Relaxed structures: P-1 In4Sn3O12(01-1) on P42/mnm TiO2(110)

1 cell of In4Sn3O12(01-1) on 4 of TiO2(110), with [100] along [001]; the film is strained by +2.5% and −4.2% in the plane and +1.5% along its normal. The learned potential PET-MAD placed the film on the substrate, for up to three pairs of terminations. DFT then relaxed up to 6 Å on each side of the interface, with the rest of the substrate held and the rest of the film rigid, and the same atoms of each slab alone.

The strained slab of P-1 In4Sn3O12(01-1) alone (32 In, 96 O and 24 Sn atoms), relaxed in r2SCAN+rVV10:
152
Lattice="-5.9148 0 0 -2.9574 -12.9754 0 0 0 36" pbc="T T F"
O -2.703 -4.65 6.543
O -5.591 -6.547 6.595
O -8.306 -12.777 6.713
O -5.389 -2.888 6.714
O -2.869 -8.241 6.862
O -2.796 -1.171 7.097
In -6.531 -4.735 7.257
In -0.689 -1.267 7.378
Sn -6.63 -12.262 7.524
O -4.723 -11.604 7.539
In -6.778 -8.068 7.49
O -7.431 -10.33 7.62
In -3.684 -6.396 7.562
Sn -3.558 -3.105 7.569
Sn -3.521 -10.003 7.686
O -5.084 -8.851 8.348
O -1.569 -3.164 8.42
O -1.582 -6.278 8.499
O -4.637 -4.717 8.514
O -0.678 -0.86 9.488
O -6.738 -12.328 9.566
O -3.775 -2.412 9.604
O -3.472 -10.214 9.738
O -3.63 -7.142 9.874
In -4.633 -12.167 10.313
O -6.93 -8.454 10.271
Sn -4.877 -8.617 10.415
Sn -1.845 -2.596 10.351
Sn -1.805 -6.507 10.504
In -7.554 -10.51 10.647
In -4.605 -4.521 10.592
O -2.486 -4.537 10.825
In -4.79 -0.991 10.781
O -5.834 -6.125 11.1
O -5.978 -2.95 11.174
O -5.532 -10.529 11.28
O -2.456 -0.904 11.475
O -2.825 -12.191 11.582
O -4.616 -8.339 12.433
O -2.077 -6.639 12.548
O -7.859 -9.991 12.765
O -4.479 -4.566 12.832
O -4.669 -1.415 12.909
In -5.636 -6.567 13.223
O -2.087 -2.988 13.217
In -5.837 -10.023 13.399
In -5.883 -3.025 13.397
Sn -2.805 -1.039 13.526
Sn -8.577 -11.915 13.599
Sn -2.7 -4.942 13.643
O -6.531 -12.088 13.777
In -2.817 -8.363 13.758
O -0.938 -0.496 14.095
O -4.035 -10.485 14.267
O -6.665 -5.073 14.335
O -6.497 -8.164 14.428
O -3.805 -6.587 14.505
O -5.715 -2.836 15.5
O -3.02 -1.26 15.58
O -8.444 -11.912 15.741
O -2.855 -4.35 15.668
O -2.67 -8.927 15.912
O -5.947 -10.309 16.233
In -0.789 -1.06 16.25
Sn -3.902 -10.485 16.407
Sn -6.821 -4.48 16.362
Sn -6.718 -8.385 16.482
In -6.641 -12.376 16.608
In -3.638 -6.399 16.608
O -1.52 -6.433 16.787
In -3.885 -2.857 16.782
O -4.855 -8.005 17.098
O -4.62 -12.409 17.244
O -5.041 -4.856 17.173
O -1.525 -2.784 17.462
O -4.903 -1.084 17.573
O -3.649 -10.228 18.426
O -7.025 -8.528 18.541
O -6.891 -11.88 18.758
O -3.512 -6.454 18.825
O -3.702 -3.304 18.901
In -4.668 -8.456 19.216
O -1.119 -4.877 19.21
In -4.87 -11.912 19.392
In -4.916 -4.914 19.39
Sn -1.838 -2.928 19.519
Sn -1.732 -6.831 19.636
Sn -4.653 -0.828 19.592
In -7.764 -10.252 19.751
O -2.606 -1.002 19.77
O -5.886 -2.385 20.088
O -3.067 -12.374 20.26
O -5.698 -6.962 20.328
O -5.529 -10.053 20.42
O -2.838 -8.476 20.498
O -4.748 -4.724 21.493
O -2.053 -3.148 21.573
O -1.887 -6.239 21.661
O -4.519 -0.825 21.734
O -7.617 -10.815 21.905
O -4.98 -12.198 22.226
In -5.736 -2.949 22.243
Sn -2.934 -12.373 22.4
Sn -5.854 -6.369 22.355
Sn -5.751 -10.274 22.475
In -2.671 -8.287 22.601
In -2.716 -1.289 22.601
O -6.467 -8.322 22.779
In -2.917 -4.746 22.775
O -3.887 -9.894 23.091
O -4.074 -6.745 23.166
O -0.696 -1.322 23.236
O -6.472 -4.673 23.455
O -3.935 -2.973 23.566
O -2.765 -12.097 24.422
O -6.091 -10.414 24.532
O -3.026 -0.782 24.731
O -2.575 -8.358 24.822
O -2.719 -5.186 24.897
In -3.764 -10.319 25.217
O -6.061 -6.774 25.179
In -1.005 -0.796 25.349
In -3.946 -6.793 25.412
Sn -6.749 -4.807 25.499
Sn -6.707 -8.715 25.648
Sn -3.684 -2.698 25.586
In -6.877 -12.129 25.734
O -1.629 -2.855 25.748
O -4.919 -4.186 26.131
O -5.097 -1.124 26.251
O -4.745 -11.955 26.426
O -4.778 -8.894 26.396
O -7.878 -10.436 26.508
O -3.905 -6.593 27.491
O -6.969 -5.029 27.508
O -6.974 -8.152 27.593
O -3.481 -2.466 27.664
O -6.784 -12.657 28.287
Sn -5.04 -1.299 28.308
Sn -4.993 -8.201 28.44
In -4.864 -4.907 28.435
O -1.136 -0.975 28.405
Sn -4.867 -12.005 28.47
In -1.776 -3.24 28.507
In -7.864 -10.035 28.616
In -2.02 -6.571 28.754
O -5.755 -10.144 28.919
O -5.691 -3.063 29.145
O -3.181 -11.517 29.297
O -3.162 -8.421 29.295
O -2.961 -4.755 29.414
O -5.847 -6.644 29.458

The interface (32 In, 192 O, 24 Sn and 48 Ti atoms), relaxed in r2SCAN+rVV10:
296
Lattice="-5.9148 0 0 -2.9574 -12.9754 0 0 0 56" pbc="T T F"
O -5.905 -6.491 6.661
O -2.947 -6.491 6.661
O -5.905 -0.003 6.661
O -2.947 -0.003 6.661
Ti -7.375 -12.972 7.723
Ti -4.418 -12.972 7.723
Ti -7.375 -6.484 7.723
Ti -4.418 -6.484 7.723
O -7.389 -10.949 7.789
O -4.431 -10.949 7.789
O -7.388 -8.515 7.795
O -4.43 -8.515 7.795
O -4.431 -4.462 7.789
O -1.474 -4.462 7.789
O -4.43 -2.027 7.795
O -1.473 -2.027 7.795
Ti -5.911 -9.731 8.117
Ti -2.954 -9.731 8.117
Ti -5.911 -3.243 8.117
Ti -2.954 -3.243 8.117
O -5.915 -12.972 9.2
O -2.957 -12.972 9.2
O -5.915 -6.485 9.2
O -2.957 -6.485 9.2
O -5.915 -9.733 9.914
O -2.957 -9.733 9.914
O -5.915 -3.245 9.914
O -2.957 -3.245 9.914
Ti -5.903 -6.488 11.052
Ti -2.946 -6.488 11.052
Ti -5.903 -0.001 11.052
Ti -2.946 -0.001 11.052
O -7.394 -11.677 11.161
O -4.436 -11.677 11.161
O -7.394 -7.788 11.16
O -4.437 -7.788 11.16
O -4.436 -5.19 11.161
O -1.479 -5.19 11.161
O -4.437 -1.301 11.16
O -1.48 -1.301 11.16
Ti -7.394 -9.732 11.272
Ti -4.437 -9.732 11.272
Ti -4.437 -3.245 11.272
Ti -1.479 -3.245 11.272
O -5.915 -9.732 12.448
O -2.957 -9.732 12.448
O -5.915 -3.244 12.448
O -2.957 -3.244 12.448
O -5.915 -6.488 13.152
O -2.957 -6.488 13.152
O -2.957 0 13.152
O 0 0 13.152
O -7.393 -11.001 14.422
O -4.436 -11.001 14.422
Ti -5.915 -9.732 14.422
Ti -2.957 -9.732 14.422
O -7.394 -8.462 14.422
O -4.436 -8.462 14.422
Ti -4.436 -6.488 14.422
Ti -1.479 -6.488 14.422
O -4.436 -4.514 14.422
O -1.479 -4.514 14.422
Ti -5.915 -3.244 14.422
Ti -2.957 -3.244 14.422
O -4.436 -1.974 14.422
O -1.479 -1.974 14.422
Ti -4.436 0 14.422
Ti -1.479 0 14.422
O -5.915 -6.488 15.692
O -2.957 -6.488 15.692
O -2.957 0 15.692
O 0 0 15.692
O -5.915 -9.732 16.396
O -2.957 -9.732 16.396
O -5.915 -3.244 16.396
O -2.957 -3.244 16.396
O -7.393 -11.705 17.666
O -4.436 -11.705 17.666
Ti -7.394 -9.732 17.666
Ti -4.436 -9.732 17.666
O -7.394 -7.758 17.666
O -4.436 -7.758 17.666
Ti -5.915 -6.488 17.666
Ti -2.957 -6.488 17.666
O -4.436 -5.218 17.666
O -1.479 -5.218 17.666
Ti -4.436 -3.244 17.666
Ti -1.479 -3.244 17.666
O -4.436 -1.27 17.666
O -1.479 -1.27 17.666
Ti -2.957 0 17.666
Ti 0 0 17.666
O -5.915 -9.732 18.936
O -2.957 -9.732 18.936
O -5.915 -3.244 18.936
O -2.957 -3.244 18.936
O -5.915 -6.488 19.64
O -2.957 -6.488 19.64
O -2.957 0 19.64
O 0 0 19.64
Ti -1.493 -6.492 20.83
Ti -4.419 -12.974 20.902
O -7.377 -11.005 20.899
O -4.45 -11.004 20.911
Ti -5.909 -9.749 20.911
Ti -2.941 -9.715 20.923
O -7.399 -8.448 20.879
O -4.431 -8.449 20.906
O -4.429 -4.521 20.914
O -1.484 -4.521 20.901
Ti -2.963 -3.27 20.895
Ti -5.916 -3.227 20.941
O -4.446 -1.982 20.912
O -1.464 -1.978 20.913
Ti -4.413 -0.001 20.91
Ti -4.536 -6.499 20.952
O -8.851 -12.911 22.184
O -5.921 -6.487 22.193
O -2.949 -6.474 22.185
O -2.944 -0.093 22.179
O -2.946 -9.713 22.832
O -5.966 -9.686 22.851
O -5.941 -3.27 22.907
O -2.965 -3.258 22.87
Ti -2.934 -6.466 23.975
Ti -8.809 -12.807 24.138
O -4.507 -11.731 24.066
Ti -4.436 -9.771 24.058
Ti -1.607 -3.226 24.127
O -7.243 -11.728 24.195
O -4.396 -7.731 24.229
O -4.413 -5.235 24.245
O -1.321 -1.266 24.224
O -4.528 -1.242 24.178
Ti -2.9 -0.157 24.157
Ti -7.336 -9.727 24.254
O -7.421 -7.733 24.265
O -1.517 -5.214 24.324
Ti -4.566 -3.234 24.256
Ti -5.866 -6.531 24.367
O -3.024 -9.912 25.283
O -3.014 -3.03 25.343
O -5.885 -9.695 25.403
O -5.91 -3.379 25.568
O -2.733 -0.321 26.12
O -2.88 -12.41 26.175
O -5.896 -6.513 26.254
O -2.908 -8.007 26.926
O -3.026 -4.962 26.961
In -6.916 -4.689 27.137
Sn -6.962 -12.255 27.335
In -3.778 -10.051 27.289
Sn -0.97 -0.781 27.325
In -3.853 -3.058 27.435
Sn -7.043 -8.241 27.642
O -4.86 -1.247 27.552
O -7.555 -10.306 27.669
In -4.185 -6.504 27.664
O -4.92 -11.775 27.922
O -1.741 -2.631 27.852
O -5.164 -8.561 28.045
O -5.189 -4.534 28.42
O -7.117 -6.39 28.508
O -7.095 -12.2 29.408
O -0.83 -0.75 29.388
O -3.63 -10.092 29.63
O -3.776 -6.896 29.73
O -3.976 -2.564 29.699
O -7.171 -8.536 29.923
In -4.794 -12.013 30.122
In -1.983 -2.471 30.197
In -4.975 -8.53 30.252
Sn -1.918 -6.476 30.385
Sn -4.748 -4.405 30.449
Sn -7.777 -10.477 30.47
O -2.688 -4.592 30.567
In -4.908 -0.907 30.597
O -5.951 -5.986 30.995
O -6.143 -2.978 31.099
O -5.825 -10.513 31.175
O -2.697 -0.64 31.302
O -2.929 -12.06 31.365
O -4.878 -8.29 32.342
O -2.183 -6.714 32.422
O -7.933 -9.804 32.51
O -4.649 -4.391 32.583
O -4.79 -1.406 32.754
In -5.867 -6.515 33.092
O -2.153 -2.788 33.074
Sn -5.984 -9.934 33.203
Sn -6.022 -2.964 33.249
Sn -2.924 -0.864 33.324
In -2.802 -11.853 33.45
In -2.846 -4.855 33.449
O -6.598 -11.888 33.628
In -3.048 -8.311 33.624
O -1.06 -0.484 33.94
O -4.204 -10.311 34.015
O -6.741 -4.888 34.085
O -6.603 -8.239 34.303
O -4.066 -6.538 34.414
O -5.769 -2.707 35.267
O -3.231 -1.007 35.382
O -3.097 -4.359 35.6
O -8.59 -11.909 35.666
O -2.865 -8.758 35.743
O -6.197 -10.331 36.051
In -0.874 -0.935 36.057
In -4.079 -10.369 36.231
In -1.075 -4.391 36.234
Sn -6.916 -8.382 36.361
Sn -3.816 -6.283 36.433
Sn -6.81 -12.285 36.478
O -1.77 -6.456 36.611
In -3.97 -2.731 36.593
O -5.049 -7.839 36.93
O -5.188 -4.853 37.101
O -4.861 -12.416 37.17
O -1.735 -2.532 37.262
O -4.959 -0.955 37.34
O -3.911 -10.179 38.335
O -7.131 -8.603 38.415
O -6.965 -11.693 38.502
O -3.682 -6.28 38.575
O -3.823 -3.295 38.746
In -4.899 -8.404 39.085
O -1.186 -4.677 39.067
Sn -5.017 -11.823 39.196
Sn -5.055 -4.853 39.242
Sn -1.956 -2.753 39.317
In -1.879 -6.744 39.442
In -4.792 -0.766 39.443
In -7.995 -10.2 39.617
O -2.673 -0.801 39.621
O -6.008 -2.373 39.933
O -3.237 -12.2 40.008
O -5.774 -6.777 40.078
O -5.635 -10.128 40.296
O -3.099 -8.427 40.407
O -4.802 -4.596 41.26
O -2.263 -2.896 41.375
O -2.13 -6.247 41.593
O -7.813 -10.647 41.736
O -4.665 -0.822 41.659
O -5.23 -12.22 42.044
In -5.821 -2.824 42.05
In -3.112 -12.258 42.224
In -6.023 -6.28 42.227
Sn -5.949 -10.271 42.353
Sn -2.849 -8.172 42.426
Sn -2.885 -1.199 42.471
O -6.717 -8.345 42.604
In -3.003 -4.62 42.586
O -4.081 -9.728 42.923
O -4.221 -6.742 43.094
O -0.936 -1.329 43.163
O -6.683 -4.421 43.255
O -3.991 -2.844 43.333
O -3.003 -12.055 44.325
O -6.18 -10.488 44.405
O -3.106 -0.6 44.494
O -2.723 -8.162 44.555
O -2.869 -5.136 44.715
O -6.109 -6.544 45.008
In -3.961 -10.257 45.054
Sn -1.142 -0.699 45.15
Sn -4.077 -6.715 45.245
Sn -6.892 -4.629 45.298
In -6.805 -8.598 45.382
In -3.859 -2.625 45.462
In -7.072 -12.084 45.66
O -1.715 -2.618 45.695
O -5.074 -4.186 46.001
O -4.797 -8.666 46.107
O -5.308 -1.02 46.061
O -4.816 -12.012 46.288
O -8.111 -10.354 46.345
O -3.889 -6.431 47.238
O -1.389 -4.814 47.266
O -7.131 -8.137 47.437
O -3.693 -2.53 47.652
O -6.945 -12.535 47.925
In -4.936 -4.744 48.198
In -5.257 -1.182 48.237
Sn -5.054 -11.97 48.325
Sn -7.993 -9.866 48.323
In -5.093 -8.093 48.281
Sn -1.967 -3.155 48.365
In -2.083 -6.464 48.544
O -1.434 -0.933 48.516
O -6.002 -10.154 48.772
O -3.3 -11.325 48.971
O -5.989 -3.071 48.994
O -3.18 -8.368 49.148
O -5.951 -6.377 49.169
O -3.041 -4.634 49.302

The strained slab of P-1 In4Sn3O12(01-1) alone (32 In, 96 O and 24 Sn atoms), relaxed in r2SCAN+rVV10:
152
Lattice="-5.9148 0 0 -2.9574 -12.9754 0 0 0 36" pbc="T T F"
O -5.856 -6.491 6.538
O -2.94 -4.742 6.669
O -5.714 -2.758 6.69
O -8.529 -12.801 6.894
O -2.889 -8.047 6.858
O -2.877 -0.972 7.076
O -7.453 -10.197 7.321
In -6.809 -4.657 7.298
Sn -6.785 -12.124 7.516
Sn -6.922 -7.962 7.496
Sn -0.895 -1.267 7.529
In -3.627 -9.94 7.601
In -3.956 -6.373 7.638
In -3.797 -3.029 7.564
O -4.894 -11.561 7.909
O -5.199 -8.599 8.191
O -1.755 -2.997 8.414
O -1.566 -6.302 8.586
O -5.001 -4.686 8.601
O -7.025 -12.084 9.547
O -0.774 -0.768 9.498
O -4.095 -2.453 9.731
O -3.572 -10.096 9.77
O -3.811 -6.931 9.834
O -7.179 -8.5 10.141
In -4.767 -12.009 10.179
In -5.026 -8.494 10.374
Sn -1.997 -6.493 10.543
In -2.084 -2.523 10.462
Sn -4.811 -4.404 10.592
Sn -7.744 -10.423 10.687
O -2.783 -4.581 10.832
In -4.922 -0.859 10.786
O -6.019 -5.979 11.123
O -5.781 -10.52 11.344
O -6.168 -2.969 11.286
O -2.704 -0.63 11.438
O -2.925 -12.039 11.508
O -4.895 -8.278 12.503
O -2.2 -6.702 12.583
O -7.949 -9.793 12.67
O -4.666 -4.38 12.743
O -4.807 -1.394 12.914
O -2.17 -2.777 13.235
In -5.883 -6.503 13.253
Sn -6.001 -9.922 13.364
Sn -6.039 -2.952 13.41
Sn -2.94 -0.853 13.485
In -2.818 -11.841 13.61
In -2.863 -4.843 13.61
O -6.614 -11.876 13.789
In -3.065 -8.3 13.785
O -1.077 -0.472 14.101
O -4.221 -10.299 14.176
O -6.758 -4.876 14.246
O -6.619 -8.227 14.464
O -4.082 -6.527 14.575
O -5.786 -2.696 15.428
O -3.247 -0.996 15.543
O -8.606 -11.897 15.827
O -3.114 -4.347 15.761
O -2.882 -8.747 15.904
O -6.214 -10.319 16.212
In -0.891 -0.923 16.218
In -4.096 -10.357 16.392
In -1.092 -4.38 16.395
Sn -6.933 -8.37 16.521
Sn -6.827 -12.274 16.639
Sn -3.833 -6.271 16.594
O -1.786 -6.445 16.772
In -3.987 -2.719 16.753
O -5.065 -7.828 17.09
O -4.877 -12.404 17.331
O -5.205 -4.841 17.262
O -1.752 -2.52 17.423
O -4.975 -0.943 17.501
O -3.927 -10.167 18.496
O -7.147 -8.591 18.576
O -6.982 -11.682 18.663
O -3.699 -6.268 18.736
O -3.84 -3.283 18.907
In -4.916 -8.392 19.245
O -1.202 -4.665 19.228
Sn -5.033 -11.811 19.357
Sn -5.072 -4.841 19.403
Sn -1.973 -2.741 19.477
In -1.896 -6.732 19.603
In -4.808 -0.755 19.603
In -8.012 -10.188 19.778
O -2.69 -0.79 19.782
O -6.025 -2.361 20.094
O -3.254 -12.188 20.169
O -5.79 -6.765 20.239
O -5.652 -10.116 20.457
O -3.115 -8.416 20.568
O -4.819 -4.585 21.421
O -2.28 -2.885 21.536
O -2.147 -6.236 21.753
O -4.682 -0.811 21.82
O -7.829 -10.635 21.897
O -5.247 -12.208 22.205
In -5.838 -2.812 22.211
In -3.129 -12.246 22.385
In -6.04 -6.268 22.388
Sn -5.966 -10.259 22.514
Sn -2.865 -8.16 22.587
Sn -2.902 -1.187 22.632
In -3.019 -4.608 22.746
O -6.734 -8.333 22.765
O -4.098 -9.717 23.083
O -4.237 -6.73 23.255
O -0.953 -1.318 23.324
O -6.699 -4.409 23.416
O -4.008 -2.832 23.493
O -3.019 -12.043 24.486
O -6.197 -10.477 24.565
O -2.74 -8.151 24.716
O -3.123 -0.589 24.655
O -2.885 -5.125 24.876
In -3.977 -10.245 25.214
O -6.126 -6.533 25.169
Sn -1.159 -0.688 25.311
Sn -4.093 -6.704 25.405
In -6.821 -8.587 25.542
Sn -6.909 -4.617 25.459
In -3.876 -2.613 25.623
In -7.089 -12.072 25.82
O -1.732 -2.607 25.856
O -5.091 -4.175 26.161
O -5.324 -1.008 26.222
O -4.814 -8.655 26.267
O -4.833 -12 26.449
O -8.127 -10.342 26.506
O -3.906 -6.419 27.399
O -1.405 -4.802 27.427
O -7.148 -8.125 27.597
O -3.71 -2.518 27.813
O -6.962 -12.523 28.086
In -5.11 -8.081 28.441
In -4.953 -4.732 28.358
In -5.273 -1.171 28.398
Sn -5.071 -11.959 28.486
Sn -8.01 -9.854 28.484
Sn -1.983 -3.144 28.526
In -2.099 -6.452 28.704
O -1.451 -0.921 28.677
O -6.019 -10.142 28.933
O -3.317 -11.314 29.131
O -6.006 -3.06 29.155
O -3.197 -8.357 29.309
O -5.968 -6.365 29.329
O -3.057 -4.622 29.463
